Relaxed structures from a DFT study of the aqueous cleavage of the Ge-F bond of [GeF5-F]²⁻ by OH⁻; 3 further explicit waters

They can include metastable forms and fragments. Learned potentials proposed many of the starting structures.

The reactants' complex (6 F, 1 Ge, 7 H and 4 O atoms, charge -3, singlet), relaxed in B3LYP-D4 in a continuum of water:
18
pbc="F F F"
F -3.092 1.983 -0.13
Ge -1.295 1.926 0.178
F -1.046 3.417 -0.842
F -1.492 2.952 1.673
F -1.078 0.871 -1.313
F -1.517 0.406 1.193
F 0.519 1.831 0.481
O 1.436 -2.164 -0.227
O 1.941 -0.314 1.579
O -1.131 -2.238 0.365
O 1.22 -0.431 -2.196
H 1.97 -2.969 -0.284
H 1.793 -1.056 0.91
H 1.424 0.434 1.225
H -1.287 -1.311 0.626
H -0.148 -2.27 0.139
H 1.348 -1.133 -1.483
H 0.435 0.067 -1.896

The products' complex (6 F, 1 Ge, 7 H and 4 O atoms, charge -3, singlet), relaxed in B3LYP-D4 in a continuum of water:
18
pbc="F F F"
F -3.229 0.613 -1.073
Ge -1.494 1.164 -0.791
F -1.429 1.956 -2.445
F -1.555 0.434 0.922
F 0.216 1.801 -0.439
F -2.152 2.727 -0.087
F 2.165 -1.51 1.192
O -0.799 -0.406 -1.494
O 1.875 1.06 1.635
O 1.889 -1.103 -1.396
O -0.379 -1.97 1.619
H -1.145 -1.165 -1.001
H 2.007 0.085 1.488
H 1.264 1.329 0.919
H 2.024 -1.274 -0.428
H 0.952 -0.804 -1.456
H -0.801 -1.122 1.375
H 0.591 -1.816 1.459

An intermediate (6 F, 1 Ge, 7 H and 4 O atoms, charge -3, singlet), relaxed in B3LYP-D4 in a continuum of water:
18
pbc="F F F"
F 2.719 -0.474 1.002
Ge 1.916 1.105 0.618
F 3.352 1.975 1.159
F 1.816 0.619 -1.074
F 0.664 0.73 1.803
F 1.091 2.656 0.228
F -1.226 -2.093 -0.166
O -2.537 0.024 0.811
O 1.028 -2.795 0.869
O -1.706 1.786 -0.983
O -1.173 -0.462 -2.282
H -2.069 -0.792 0.507
H 0.162 -2.494 0.466
H 1.587 -2 0.905
H -0.88 2.177 -0.662
H -2.225 0.731 0.157
H -1.349 0.421 -1.819
H -1.17 -1.114 -1.539
